Relaxed point defects in CaPt5 (P6/mmm)

Each is one defect in a periodic cell, named by the atoms that it adds and removes. Nearby atoms may have rearranged, and its site needn't be the most stable one. Unless it was free, the lattice is the bulk crystal's, which may come from another functional.

One Pt vacancy (Ca9Pt44), relaxed in r2SCAN:
53
Lattice="0 9.2708 0 8.0287 -4.6354 0 0 0 -13.1563" pbc="T T T"
Pt 4.02 -2.318 -10.967
Pt 6.713 -2.305 -11.002
Pt 2.674 0.004 -10.967
Pt 1.316 2.331 -11.002
Pt 4.009 2.318 -10.967
Pt 6.693 2.313 -10.967
Pt 0 4.61 -11.002
Pt 5.355 4.64 -10.967
Pt 1.336 6.949 -10.967
Pt 5.371 -3.08 -8.773
Pt 2.676 -1.545 -8.772
Ca 5.34 0.007 -8.773
Pt 2.658 1.556 -8.773
Pt 0 3.09 -8.795
Pt 5.352 3.09 -8.772
Ca 2.689 4.643 -8.773
Pt 0 6.159 -8.773
Ca 0 9.256 -8.773
Pt 4.018 -2.315 -6.578
Pt 6.698 -2.314 -6.578
Pt 2.672 0.002 -6.578
Pt 1.331 2.322 -6.578
Pt 4.011 2.321 -6.578
Pt 6.69 2.313 -6.578
Pt 0 4.627 -6.578
Pt 5.357 4.637 -6.578
Pt 1.339 6.949 -6.578
Pt 5.371 -3.08 -4.384
Pt 2.676 -1.545 -4.385
Ca 5.34 0.007 -4.383
Pt 2.658 1.556 -4.384
Pt 0 3.09 -4.361
Pt 5.352 3.09 -4.385
Ca 2.689 4.643 -4.383
Pt 0 6.159 -4.384
Ca 0 9.256 -4.383
Pt 4.02 -2.318 -2.189
Pt 6.713 -2.305 -2.155
Pt 2.674 0.004 -2.189
Pt 1.316 2.331 -2.155
Pt 4.009 2.318 -2.189
Pt 6.693 2.313 -2.189
Pt 0 4.61 -2.155
Pt 5.355 4.64 -2.189
Pt 1.336 6.949 -2.189
Pt 5.355 -3.089 0
Pt 2.676 -1.545 0
Ca 5.457 -0.06 0
Ca 0 0.12 0
Pt 2.674 1.546 0
Pt 5.352 3.09 0
Ca 2.572 4.575 0
Pt 0 6.178 0
